Relaxed structures from a DFT study of Mn on Mo's site beside a vacancy of Te in free-standing monolayer 2H-MoTe2

They can include metastable forms and reference structures, such as a clean host or a free molecule. Learned potentials proposed many of the starting structures, and made any amorphous part.

A slab (MnMo35Te71, charge -2, net moment 1 μB), relaxed in r2SCAN+rVV10:
107
Lattice="21.2375 0 0 -10.6187 18.3922 0 0 0 20" pbc="T T F"
Te 3.611 2.015 8.104
Te 17.62 2.015 8.104
Te -1.765 5.126 8.097
Te 1.76 5.126 8.098
Te 7.119 2.035 8.183
Te 10.616 2.042 8.23
Te 14.113 2.036 8.183
Te 8.842 5.119 8.197
Te 12.39 5.119 8.197
Te -3.538 8.211 8.165
Te 3.533 8.211 8.165
Te 7.072 8.182 8.195
Te 10.616 8.189 8.235
Te 14.16 8.182 8.195
Te -5.301 11.243 8.233
Te -1.763 11.247 8.185
Te 1.757 11.247 8.185
Te 5.296 11.243 8.233
Te 8.844 11.261 8.201
Te 12.388 11.261 8.202
Te -7.046 14.296 8.165
Te -3.526 14.302 8.199
Te -0.003 14.299 8.222
Te 3.521 14.302 8.199
Te 7.04 14.296 8.165
Te -8.807 17.4 8.214
Te -5.268 17.363 8.233
Te -1.754 17.359 8.187
Te 1.748 17.359 8.187
Te 5.262 17.363 8.233
Te 8.802 17.399 8.214
Te 5.259 5.106 8.3
Te 15.974 5.106 8.3
Te -0.003 8.137 8.3
Te 10.616 14.36 8.266
Mo 7.152 0.007 10
Mo 14.08 0.007 10
Mo 3.621 0.087 9.999
Mo 17.611 0.086 9.999
Te -0.003 1.893 10.004
Mo 5.345 2.95 10
Mo 15.888 2.95 10
Mo 8.837 3.083 10
Mo 12.395 3.083 10
Mo 2.22 3.316 10.001
Mo 19.012 3.316 10.001
Mo -0.002 5.964 9.999
Mo 10.616 6.114 10
Mo -3.407 6.241 10
Mo 3.403 6.241 10
Mo 7.108 6.165 10
Mo 14.124 6.164 10
Mo -1.836 9.241 10
Mo 1.831 9.241 10
Mo 5.294 9.171 10
Mo 8.817 9.225 10
Mo 12.414 9.225 10
Mo 15.938 9.171 10
Mo -0.003 12.238 10
Mo -7.085 12.288 10
Mo -3.5 12.273 10
Mo 3.494 12.273 10
Mo 7.08 12.288 10
Mo 10.616 12.258 10
Mo -8.722 15.327 9.999
Mo -5.301 15.282 10
Mo -1.777 15.337 10
Mo 1.771 15.337 10
Mo 5.296 15.282 10
Mo 8.717 15.327 9.999
Mn 10.615 17.781 9.999
Mo -0.003 18.355 10
Te 5.259 5.106 11.7
Te 15.974 5.106 11.699
Te -0.003 8.136 11.7
Te 10.616 14.361 11.733
Te 7.119 2.035 11.817
Te 10.616 2.042 11.77
Te 14.113 2.035 11.817
Te 8.842 5.119 11.804
Te 12.39 5.119 11.804
Te -3.538 8.211 11.835
Te 3.533 8.211 11.835
Te 7.072 8.182 11.806
Te 10.616 8.189 11.765
Te 14.16 8.182 11.805
Te -5.302 11.243 11.767
Te -1.763 11.247 11.816
Te 1.757 11.247 11.816
Te 5.296 11.243 11.767
Te 8.844 11.261 11.798
Te 12.388 11.261 11.798
Te -7.046 14.296 11.835
Te -3.527 14.302 11.801
Te -0.003 14.299 11.778
Te 3.521 14.302 11.801
Te 7.041 14.296 11.834
Te -8.807 17.4 11.783
Te -5.269 17.363 11.766
Te -1.754 17.359 11.814
Te 1.748 17.36 11.814
Te 5.263 17.364 11.766
Te 8.802 17.4 11.784
Te 3.612 2.015 11.896
Te 17.62 2.014 11.895
Te -1.764 5.127 11.903
Te 1.759 5.127 11.902

A slab (MnMo35Te71, charge -2, net moment 3 μB), relaxed in HSE06:
107
Lattice="21.0747 0 0 -10.5374 18.2512 0 0 0 20" pbc="T T F"
Te 3.601 2.001 8.113
Te -1.756 5.131 8.088
Te 1.756 5.095 8.112
Te 7.081 2.01 8.181
Te 10.542 2.019 8.239
Te 14.012 2.006 8.184
Te 17.496 1.976 8.153
Te 8.784 5.07 8.2
Te 12.304 5.067 8.204
Te 3.509 8.147 8.163
Te 7.024 8.107 8.197
Te 14.054 8.112 8.197
Te -3.514 8.163 8.166
Te 5.251 11.137 8.249
Te -1.748 11.161 8.185
Te 1.743 11.155 8.185
Te 8.778 11.161 8.203
Te 12.296 11.165 8.202
Te -6.975 14.175 8.156
Te -3.492 14.188 8.198
Te -0.003 14.182 8.234
Te 3.484 14.175 8.199
Te 6.961 14.151 8.158
Te -1.731 17.22 8.188
Te 1.737 17.219 8.195
Te 5.198 17.193 8.216
Te 8.673 17.208 8.18
Te -8.726 17.259 8.207
Te 5.224 5.06 8.319
Te 15.859 5.065 8.31
Te 0.002 8.079 8.319
Te 10.54 8.115 8.25
Te -5.259 11.157 8.251
Te 10.541 14.245 8.297
Te -5.218 17.224 8.252
Mo 7.12 0.006 9.999
Mo 3.582 0.082 9.998
Te -0.001 1.948 9.997
Mo 5.333 2.908 10
Mo 15.75 2.927 9.999
Mo 12.312 3.045 10
Mo 8.774 3.054 10
Mo 2.221 3.292 9.999
Mo 18.882 3.362 9.999
Mo -0.005 5.919 10
Mo 10.542 6.048 10
Mo 7.072 6.113 10.001
Mo 14.02 6.115 10
Mo -3.385 6.22 10
Mo 3.38 6.208 10.001
Mo 5.259 9.075 10
Mo 8.746 9.149 10
Mo 15.811 9.094 10
Mo -1.83 9.183 10.001
Mo 1.834 9.178 10.001
Mo 12.331 9.152 10
Mo -0.002 12.129 10
Mo 10.538 12.136 9.998
Mo -7.042 12.199 9.999
Mo -3.459 12.185 10
Mo 3.456 12.172 10
Mo 7.03 12.177 9.999
Mo -5.253 15.141 9.999
Mo 5.239 15.142 9.998
Mo -8.609 15.211 9.997
Mo -1.766 15.219 9.999
Mo 1.763 15.21 9.999
Mo 8.603 15.173 9.997
Mn 10.492 17.578 9.996
Mo 0 18.205 10
Mo 3.447 18.243 9.999
Mo 6.908 18.231 9.998
Te 5.224 5.059 11.682
Te 15.859 5.064 11.691
Te 0.002 8.079 11.683
Te 10.54 8.116 11.75
Te -5.26 11.158 11.749
Te 10.541 14.246 11.698
Te -5.219 17.224 11.745
Te 7.081 2.009 11.819
Te 10.542 2.019 11.76
Te 14.013 2.005 11.815
Te 17.497 1.975 11.844
Te 8.784 5.07 11.801
Te 12.304 5.067 11.796
Te 3.509 8.147 11.838
Te 7.025 8.107 11.804
Te 14.053 8.112 11.803
Te -3.514 8.163 11.835
Te 5.252 11.138 11.751
Te -1.748 11.162 11.815
Te 1.743 11.156 11.816
Te 8.779 11.162 11.795
Te 12.296 11.166 11.796
Te -6.976 14.176 11.84
Te -3.492 14.189 11.8
Te -0.003 14.182 11.765
Te 3.485 14.175 11.799
Te 6.962 14.152 11.838
Te -1.732 17.22 11.811
Te 1.738 17.219 11.804
Te 5.199 17.193 11.781
Te 8.674 17.208 11.813
Te -8.727 17.259 11.787
Te 3.6 1.999 11.886
Te -1.756 5.13 11.912
Te 1.756 5.094 11.888

A slab (MnMo35Te71, charge -2, net moment 5 μB), relaxed in HSE06:
107
Lattice="21.0747 0 0 -10.5374 18.2512 0 0 0 20" pbc="T T F"
Te -1.755 5.152 8.089
Te 1.751 5.153 8.086
Te 3.549 1.973 8.177
Te 7.052 2.007 8.195
Te 10.535 2.023 8.232
Te 14.018 2.011 8.195
Te 17.514 1.984 8.173
Te 8.771 5.065 8.208
Te 12.298 5.067 8.208
Te 7.021 8.107 8.201
Te 10.536 8.11 8.241
Te 14.052 8.111 8.202
Te -3.514 8.168 8.17
Te 3.515 8.168 8.169
Te -5.251 11.147 8.235
Te 5.256 11.149 8.235
Te -1.742 11.167 8.188
Te 1.75 11.169 8.187
Te 8.774 11.152 8.208
Te 12.3 11.156 8.213
Te -6.965 14.155 8.17
Te -3.481 14.179 8.204
Te 0.005 14.187 8.225
Te 3.493 14.184 8.205
Te 6.977 14.161 8.177
Te -8.69 17.2 8.199
Te -5.195 17.19 8.208
Te -1.733 17.222 8.199
Te 1.737 17.224 8.2
Te 5.201 17.2 8.206
Te 8.679 17.207 8.175
Te 5.21 5.066 8.304
Te 15.857 5.073 8.302
Te 0.003 8.105 8.307
Te 10.539 14.206 8.266
Te 0.001 1.95 9.994
Mo 5.302 2.938 10
Mo 15.766 2.949 10
Mo 8.768 3.043 10.001
Mo 12.301 3.044 10.001
Mo 2.138 3.382 10
Mo 18.935 3.374 10
Mo -0.001 5.954 10
Mo 7.045 6.107 10.001
Mo 10.534 6.054 10.001
Mo 14.024 6.11 10.001
Mo -3.389 6.218 10
Mo 3.382 6.22 10
Mo 5.263 9.101 10.001
Mo 8.752 9.135 10.001
Mo 12.32 9.135 10.001
Mo 15.814 9.101 10.001
Mo -1.822 9.186 10.001
Mo 1.828 9.189 10.001
Mo 0.004 12.145 10.001
Mo 10.531 12.136 10.001
Mo -7.009 12.17 10.001
Mo -3.464 12.17 10.001
Mo 3.472 12.173 10.001
Mo 7.019 12.169 10.001
Mo -8.647 15.119 10
Mo -5.229 15.158 10
Mo -1.749 15.209 10.001
Mo 1.759 15.211 10.001
Mo 5.243 15.167 10
Mo 8.659 15.152 10
Mn 10.505 17.524 10
Mo -6.903 18.205 9.999
Mo -3.451 18.236 10
Mo 0.001 18.221 10.001
Mo 3.456 18.239 10.001
Mo 6.9 18.221 10
Te 5.209 5.066 11.696
Te 15.857 5.073 11.699
Te 0.003 8.104 11.693
Te 10.539 14.207 11.734
Te 3.548 1.972 11.822
Te 7.051 2.007 11.807
Te 10.535 2.023 11.77
Te 14.019 2.011 11.806
Te 17.515 1.984 11.827
Te 8.771 5.065 11.794
Te 12.298 5.067 11.794
Te 7.021 8.107 11.8
Te 10.536 8.11 11.761
Te 14.052 8.111 11.8
Te -3.514 8.168 11.831
Te 3.515 8.168 11.832
Te -5.251 11.148 11.766
Te 5.256 11.149 11.766
Te -1.742 11.167 11.814
Te 1.75 11.169 11.814
Te 8.774 11.152 11.793
Te 12.3 11.156 11.789
Te -6.965 14.156 11.83
Te -3.482 14.179 11.797
Te 0.004 14.187 11.776
Te 3.493 14.184 11.796
Te 6.978 14.161 11.823
Te -8.691 17.2 11.8
Te -5.196 17.191 11.792
Te -1.733 17.222 11.802
Te 1.738 17.224 11.802
Te 5.201 17.2 11.795
Te 8.68 17.208 11.825
Te -1.755 5.151 11.911
Te 1.751 5.152 11.914

A slab (MnMo35Te71, charge -2, net moment 1 μB), relaxed in HSE06:
107
Lattice="21.0747 0 0 -10.5374 18.2512 0 0 0 20" pbc="T T F"
Te 7.039 2.01 8.145
Te 14.036 2.011 8.145
Te -1.744 5.04 8.136
Te 1.743 5.04 8.136
Te 8.774 5.069 8.137
Te 12.301 5.069 8.137
Te -3.504 8.12 8.13
Te 3.504 8.12 8.13
Te 7.021 8.11 8.139
Te 14.053 8.11 8.138
Te -1.748 11.146 8.132
Te 1.749 11.146 8.132
Te 8.784 11.176 8.15
Te 12.291 11.175 8.149
Te -6.99 14.191 8.131
Te -3.498 14.185 8.149
Te 3.499 14.185 8.149
Te 6.99 14.192 8.131
Te -1.741 17.22 8.133
Te 1.741 17.221 8.133
Te 3.518 1.999 8.151
Te 10.537 2.019 8.163
Te 17.556 1.999 8.151
Te 5.222 5.057 8.238
Te 15.852 5.057 8.238
Te 0 8.068 8.237
Te 10.537 8.119 8.17
Te -5.259 11.149 8.175
Te 5.26 11.149 8.174
Te 0 14.179 8.161
Te -5.229 17.219 8.186
Te 5.229 17.219 8.187
Te -8.752 17.29 8.241
Te 8.752 17.291 8.241
Te 10.537 14.269 8.252
Mo 8.774 3.049 9.931
Mo 12.299 3.049 9.932
Mo 7.052 6.104 9.938
Mo 10.537 6.061 9.929
Mo 14.022 6.105 9.938
Mo 5.262 9.098 9.936
Mo 8.758 9.147 9.933
Mo 12.317 9.147 9.933
Mo 15.812 9.097 9.936
Mo -1.804 9.159 9.945
Mo 1.805 9.159 9.945
Mo 0 12.137 9.936
Mo -7.027 12.182 9.942
Mo -3.472 12.168 9.937
Mo 3.473 12.168 9.937
Mo 7.026 12.183 9.942
Mo -1.755 15.208 9.937
Mo 1.755 15.209 9.937
Mo -3.443 18.238 9.947
Mo 0 18.213 9.932
Mo 3.442 18.238 9.947
Mo 3.627 0.033 9.995
Mo 17.448 0.033 9.995
Mo 5.3 2.957 9.962
Mo 15.774 2.957 9.962
Mo 0 5.974 9.976
Mo -3.419 6.163 9.965
Mo 3.418 6.163 9.965
Mo 10.538 12.158 9.95
Mo -8.64 15.195 9.982
Mo -5.246 15.159 9.955
Mo 5.247 15.159 9.955
Mo 8.64 15.197 9.982
Mo 2.04 3.211 10.056
Mo 19.034 3.211 10.056
Mn 10.537 17.797 10.096
Te 0 1.934 11.309
Te 7.073 2.013 11.745
Te 10.537 2.02 11.698
Te 14.001 2.013 11.745
Te 5.245 5.071 11.67
Te 8.782 5.069 11.726
Te 12.292 5.069 11.726
Te 15.829 5.071 11.671
Te 0 8.099 11.672
Te 7.026 8.113 11.73
Te 10.537 8.115 11.691
Te 14.048 8.113 11.731
Te -5.255 11.145 11.7
Te 5.256 11.145 11.7
Te -1.747 11.155 11.745
Te 1.747 11.155 11.745
Te 8.777 11.16 11.731
Te 12.298 11.16 11.732
Te -3.482 14.176 11.736
Te 0 14.179 11.71
Te 3.482 14.176 11.735
Te 10.537 14.233 11.694
Te -5.185 17.204 11.745
Te -1.727 17.218 11.742
Te 1.727 17.218 11.742
Te 5.185 17.204 11.744
Te 3.618 2.01 11.85
Te -3.516 8.147 11.764
Te 3.516 8.147 11.764
Te -6.962 14.154 11.786
Te 6.962 14.154 11.786
Te -8.651 17.192 11.816
Te 8.651 17.192 11.816
Te 17.456 2.01 11.85
Te -1.765 5.134 11.87
Te 1.764 5.134 11.87

A slab (MnMo35Te71, charge -2, net moment 3 μB), relaxed in HSE06:
107
Lattice="21.0747 0 0 -10.5374 18.2512 0 0 0 20" pbc="T T F"
Te -1.755 5.136 8.1
Te 1.752 5.138 8.092
Te 3.556 1.974 8.178
Te 7.052 2.008 8.197
Te 10.534 2.025 8.23
Te 14.012 2.015 8.194
Te 17.503 1.995 8.159
Te 8.77 5.067 8.206
Te 12.295 5.071 8.205
Te 7.019 8.108 8.2
Te 10.535 8.115 8.24
Te 14.051 8.111 8.199
Te -3.513 8.161 8.169
Te 3.512 8.163 8.169
Te -5.25 11.143 8.234
Te 5.253 11.147 8.235
Te -1.743 11.163 8.187
Te 1.747 11.166 8.187
Te 8.771 11.155 8.205
Te 12.3 11.162 8.214
Te -6.955 14.153 8.153
Te -3.483 14.179 8.208
Te 0.003 14.185 8.222
Te 3.49 14.184 8.205
Te 6.971 14.162 8.171
Te -8.68 17.201 8.199
Te -5.19 17.19 8.193
Te -1.734 17.223 8.197
Te 1.731 17.224 8.196
Te 5.193 17.205 8.21
Te 8.672 17.222 8.181
Te 5.212 5.069 8.3
Te 15.852 5.074 8.3
Te 0.001 8.098 8.303
Te 10.537 14.216 8.273
Mo 17.427 0 10
Te 0.007 1.921 10.001
Mo 5.302 2.946 10
Mo 8.769 3.045 9.999
Mo 12.298 3.049 9.999
Mo 15.763 2.95 9.999
Mo 18.941 3.342 10
Mo 2.121 3.358 10
Mo 0.001 5.955 10
Mo 7.045 6.107 9.999
Mo 10.532 6.057 9.999
Mo 14.02 6.112 9.999
Mo -3.394 6.211 10
Mo 3.386 6.214 10
Mo 5.259 9.099 9.999
Mo 8.749 9.139 9.999
Mo 12.322 9.138 9.999
Mo 15.813 9.096 9.999
Mo -1.821 9.181 9.999
Mo 1.823 9.183 9.999
Mo 0.002 12.145 9.999
Mo 10.526 12.138 9.999
Mo -7.004 12.178 9.999
Mo -3.467 12.165 9.999
Mo 3.469 12.173 9.999
Mo 7.016 12.171 9.999
Mo -8.617 15.096 9.999
Mo -5.238 15.166 9.999
Mo -1.748 15.211 9.999
Mo 1.755 15.212 9.999
Mo 5.242 15.164 9.999
Mo 8.638 15.162 9.999
Mn 10.51 17.457 9.999
Mo -6.871 18.205 10
Mo -3.454 18.231 9.999
Mo -0.002 18.223 9.999
Mo 3.442 18.243 9.999
Te 5.212 5.069 11.7
Te 15.851 5.074 11.699
Te 0.001 8.099 11.696
Te 10.537 14.215 11.725
Te 3.556 1.974 11.822
Te 7.052 2.008 11.802
Te 10.534 2.025 11.769
Te 14.012 2.014 11.804
Te 17.503 1.994 11.84
Te 8.77 5.068 11.792
Te 12.294 5.071 11.793
Te 7.019 8.108 11.798
Te 10.535 8.115 11.758
Te 14.05 8.112 11.799
Te -3.513 8.161 11.83
Te 3.512 8.163 11.83
Te -5.25 11.143 11.765
Te 5.253 11.148 11.763
Te -1.743 11.164 11.811
Te 1.747 11.166 11.811
Te 8.772 11.155 11.793
Te 12.3 11.162 11.784
Te -6.955 14.153 11.845
Te -3.483 14.179 11.791
Te 0.003 14.185 11.776
Te 3.49 14.184 11.793
Te 6.971 14.162 11.827
Te -8.681 17.201 11.8
Te -5.19 17.19 11.806
Te -1.734 17.222 11.801
Te 1.731 17.224 11.802
Te 5.193 17.204 11.788
Te 8.672 17.222 11.818
Te -1.756 5.137 11.9
Te 1.753 5.138 11.908

A slab (MnMo35Te71, net moment 1 μB), relaxed in HSE06:
107
Lattice="21.0747 0 0 -10.5374 18.2512 0 0 0 20" pbc="T T F"
Te 3.605 2.017 8.118
Te 17.492 2.008 8.135
Te -1.759 5.104 8.095
Te 1.769 5.104 8.109
Te 7.077 2.024 8.191
Te 10.539 2.034 8.233
Te 14.009 2.026 8.186
Te 8.782 5.083 8.197
Te 12.291 5.082 8.203
Te -3.518 8.142 8.182
Te 7.026 8.122 8.196
Te 10.534 8.126 8.241
Te 14.043 8.124 8.195
Te 3.514 8.156 8.166
Te 5.253 11.148 8.239
Te -5.264 11.156 8.242
Te -1.751 11.155 8.19
Te 1.745 11.163 8.19
Te 8.776 11.167 8.203
Te 12.291 11.17 8.206
Te -6.988 14.183 8.17
Te -3.498 14.193 8.208
Te -0.002 14.189 8.231
Te 3.491 14.19 8.203
Te 6.967 14.162 8.171
Te -5.215 17.233 8.237
Te -1.73 17.23 8.191
Te 1.74 17.233 8.198
Te 5.209 17.222 8.225
Te 8.66 17.213 8.169
Te -8.72 17.269 8.211
Te 5.235 5.081 8.308
Te 15.827 5.079 8.288
Te 0.005 8.071 8.308
Te 10.535 14.236 8.277
Mo 7.107 0.01 10.001
Mo 13.998 0.016 10.001
Mo 17.47 0.043 10.001
Mo 3.6 0.087 10
Te 0.017 1.935 9.999
Mo 5.315 2.942 10
Mo 15.76 2.959 10.001
Mo 8.778 3.069 10.001
Mo 12.308 3.058 10.001
Mo 2.186 3.293 10
Mo 18.912 3.303 10
Mo -0.009 5.906 10
Mo 7.07 6.125 10
Mo 10.534 6.067 10.001
Mo 14.015 6.123 10.001
Mo -3.408 6.158 10
Mo 3.388 6.203 10
Mo 5.26 9.093 10.001
Mo 15.801 9.097 10.001
Mo -1.818 9.161 10
Mo 1.827 9.171 10
Mo 8.751 9.157 10.001
Mo 12.318 9.153 10.001
Mo -0.004 12.138 10.001
Mo -7.039 12.196 10.001
Mo -3.473 12.176 10.001
Mo 3.471 12.181 10.001
Mo 7.025 12.18 10.002
Mo 10.531 12.154 10.002
Mo -8.653 15.211 10.001
Mo -5.265 15.169 10.001
Mo -1.761 15.225 10.001
Mo 1.764 15.22 10.001
Mo 5.25 15.174 10.001
Mo 8.633 15.188 10.002
Mn 10.475 17.542 10.001
Mo 0.003 18.227 10.001
Te 5.235 5.081 11.692
Te 15.827 5.079 11.713
Te 0.005 8.071 11.693
Te 10.535 14.236 11.727
Te 7.077 2.025 11.81
Te 10.538 2.034 11.769
Te 14.009 2.027 11.816
Te 8.782 5.083 11.804
Te 12.291 5.082 11.799
Te -3.518 8.141 11.819
Te 7.026 8.121 11.805
Te 10.534 8.125 11.762
Te 14.043 8.123 11.807
Te 3.513 8.156 11.834
Te 5.253 11.147 11.763
Te -5.264 11.156 11.761
Te -1.751 11.155 11.811
Te 1.745 11.162 11.811
Te 8.775 11.167 11.8
Te 12.291 11.17 11.797
Te -6.987 14.183 11.833
Te -3.498 14.193 11.794
Te -0.002 14.189 11.771
Te 3.49 14.189 11.8
Te 6.967 14.162 11.832
Te -5.215 17.234 11.765
Te -1.731 17.231 11.81
Te 1.74 17.233 11.804
Te 5.209 17.223 11.777
Te 8.66 17.214 11.833
Te -8.72 17.27 11.791
Te 3.605 2.017 11.882
Te 17.493 2.009 11.866
Te -1.759 5.104 11.905
Te 1.768 5.104 11.891

A slab (MnMo35Te71, charge -1, net moment 2 μB), relaxed in HSE06:
107
Lattice="21.0747 0 0 -10.5374 18.2512 0 0 0 20" pbc="T T F"
Te -1.765 5.15 8.125
Te -8.636 17.137 8.148
Te 3.541 2.012 8.199
Te 17.478 2.037 8.157
Te 1.773 5.141 8.159
Te -3.518 8.152 8.241
Te -6.953 14.139 8.219
Te 6.976 14.165 8.217
Te -5.197 17.2 8.235
Te 8.708 17.21 8.203
Te 7.041 2.022 8.25
Te 10.531 2.029 8.293
Te 14.012 2.023 8.261
Te 5.254 5.074 8.303
Te 8.776 5.072 8.284
Te 12.289 5.073 8.276
Te 15.819 5.081 8.308
Te -0.002 8.12 8.31
Te 3.518 8.134 8.266
Te 7.024 8.115 8.275
Te 10.535 8.114 8.305
Te 14.046 8.114 8.271
Te -5.254 11.143 8.293
Te 5.263 11.149 8.302
Te -1.745 11.164 8.262
Te 1.754 11.158 8.266
Te 8.776 11.154 8.276
Te 12.3 11.152 8.272
Te -3.482 14.179 8.267
Te 0.004 14.188 8.288
Te 3.493 14.185 8.275
Te 10.537 14.211 8.298
Te -1.738 17.23 8.267
Te 1.733 17.229 8.261
Te 5.211 17.219 8.252
Te -0.022 1.988 8.486
Mo 1.84 3.194 9.933
Mo 19.115 3.212 9.932
Mn 10.626 17.887 9.891
Mo 7.052 -0.001 10.05
Mo 17.48 0.053 10.001
Mo 5.278 2.996 10.034
Mo 15.791 2.992 10.035
Mo -0.004 6.008 10.023
Mo -3.436 6.15 10.029
Mo -8.648 15.165 10.017
Mo -5.244 15.176 10.047
Mo 5.267 15.179 10.048
Mo 8.665 15.194 10.023
Mo -6.934 18.222 9.999
Mo 8.76 3.04 10.066
Mo 12.292 3.051 10.067
Mo 3.445 6.114 10.052
Mo 7.03 6.102 10.068
Mo 10.536 6.069 10.074
Mo 14.028 6.103 10.062
Mo 5.272 9.106 10.074
Mo 8.76 9.137 10.073
Mo 12.311 9.14 10.071
Mo 15.81 9.105 10.065
Mo -1.794 9.157 10.055
Mo 1.786 9.15 10.063
Mo -7.019 12.17 10.062
Mo -3.482 12.169 10.065
Mo 0.004 12.152 10.068
Mo 3.486 12.169 10.07
Mo 7.031 12.19 10.064
Mo 10.54 12.151 10.055
Mo -1.755 15.211 10.065
Mo 1.754 15.219 10.065
Mo -0.001 18.235 10.066
Mo 3.463 18.243 10.052
Te 8.805 17.316 11.731
Te 3.443 2.031 11.781
Te 10.53 2.028 11.843
Te 14.049 2.021 11.845
Te 17.592 2.027 11.831
Te 5.233 5.052 11.8
Te 15.847 5.066 11.779
Te -0.008 8.082 11.786
Te 10.537 8.116 11.843
Te -5.257 11.145 11.837
Te 5.267 11.156 11.839
Te 0.002 14.191 11.846
Te 3.509 14.199 11.849
Te 10.54 14.25 11.763
Te -8.741 17.245 11.777
Te -5.243 17.224 11.831
Te 5.257 17.24 11.814
Te 7.009 2.018 11.851
Te 1.712 5.049 11.857
Te -1.745 5.055 11.852
Te 8.77 5.066 11.857
Te 12.3 5.07 11.862
Te -3.504 8.116 11.861
Te 3.505 8.11 11.863
Te 7.022 8.11 11.871
Te 14.054 8.109 11.862
Te -1.748 11.152 11.865
Te 1.752 11.151 11.87
Te 8.784 11.17 11.855
Te 12.295 11.166 11.856
Te -6.983 14.18 11.869
Te -3.498 14.189 11.853
Te 7.003 14.205 11.875
Te -1.754 17.236 11.855
Te 1.747 17.236 11.863

A slab (MnMo35Te71, charge +1), relaxed in rev-vdW-DF2:
107
Lattice="21.2289 0 0 -10.6145 18.3848 0 0 0 20" pbc="T T F"
Te 3.594 2.023 8.08
Te 17.635 2.023 8.08
Te -1.774 5.106 8.083
Te 1.774 5.105 8.084
Te 7.111 2.039 8.162
Te 10.615 2.043 8.203
Te 14.118 2.038 8.162
Te 8.848 5.109 8.179
Te 12.381 5.109 8.179
Te -3.545 8.183 8.159
Te 3.545 8.183 8.159
Te 7.081 8.172 8.173
Te 10.615 8.175 8.212
Te 14.148 8.172 8.173
Te -5.305 11.228 8.215
Te -1.764 11.226 8.174
Te 1.764 11.226 8.174
Te 5.305 11.228 8.215
Te 8.846 11.239 8.179
Te 12.383 11.239 8.179
Te -7.057 14.285 8.157
Te -3.529 14.29 8.182
Te 0 14.288 8.206
Te 3.529 14.29 8.181
Te 7.057 14.285 8.157
Te -8.821 17.392 8.165
Te -5.294 17.358 8.221
Te -1.763 17.358 8.183
Te 1.764 17.358 8.183
Te 5.294 17.358 8.221
Te 8.821 17.391 8.164
Te 5.286 5.099 8.269
Te 15.943 5.099 8.269
Te 0 8.11 8.279
Te 10.614 14.33 8.252
Mo 7.107 0.024 10.001
Mo 14.123 0.024 10.001
Mo 3.556 0.086 9.999
Mo 17.674 0.085 9.999
Te -0.001 1.934 9.994
Mo 5.333 2.956 10.001
Mo 15.896 2.955 10.001
Mo 8.835 3.071 10.002
Mo 12.394 3.071 10.002
Mo 2.199 3.278 10
Mo 19.029 3.279 10
Mo 0 5.928 10.001
Mo 10.615 6.108 10.002
Mo -3.428 6.181 10.001
Mo 3.428 6.181 10.001
Mo 7.11 6.154 10.002
Mo 14.119 6.154 10.002
Mo -1.828 9.205 10.001
Mo 1.828 9.205 10.001
Mo 5.309 9.155 10.002
Mo 8.823 9.207 10.002
Mo 12.406 9.207 10.002
Mo 15.92 9.155 10.002
Mo 0 12.223 10.002
Mo 10.614 12.231 10
Mo -3.508 12.259 10.001
Mo 3.508 12.259 10.001
Mo 7.094 12.273 10.001
Mo 14.135 12.274 10.001
Mo -5.311 15.281 10
Mo -1.781 15.324 10.001
Mo 1.781 15.324 10.001
Mo 5.31 15.28 10
Mo -8.745 15.354 9.999
Mo 8.745 15.354 9.999
Mn 10.613 17.73 9.998
Mo 0 18.37 10.002
Te 5.286 5.099 11.734
Te 15.943 5.099 11.734
Te 0 8.109 11.724
Te 10.614 14.331 11.747
Te 7.11 2.038 11.841
Te 10.615 2.043 11.802
Te 14.119 2.038 11.841
Te 8.848 5.109 11.825
Te 12.381 5.109 11.825
Te -3.544 8.183 11.844
Te 3.545 8.182 11.844
Te 7.081 8.173 11.83
Te 10.615 8.175 11.792
Te 14.148 8.173 11.831
Te -5.306 11.229 11.787
Te -1.764 11.226 11.829
Te 1.764 11.226 11.829
Te 5.305 11.228 11.787
Te 8.846 11.24 11.823
Te 12.383 11.24 11.823
Te -7.058 14.287 11.842
Te -3.53 14.291 11.82
Te 0 14.288 11.796
Te 3.53 14.29 11.82
Te 7.058 14.286 11.842
Te -8.823 17.392 11.832
Te -5.295 17.358 11.78
Te -1.764 17.358 11.82
Te 1.764 17.358 11.82
Te 5.295 17.358 11.779
Te 8.823 17.392 11.833
Te 3.592 2.022 11.92
Te 17.637 2.022 11.92
Te -1.774 5.104 11.918
Te 1.774 5.104 11.917
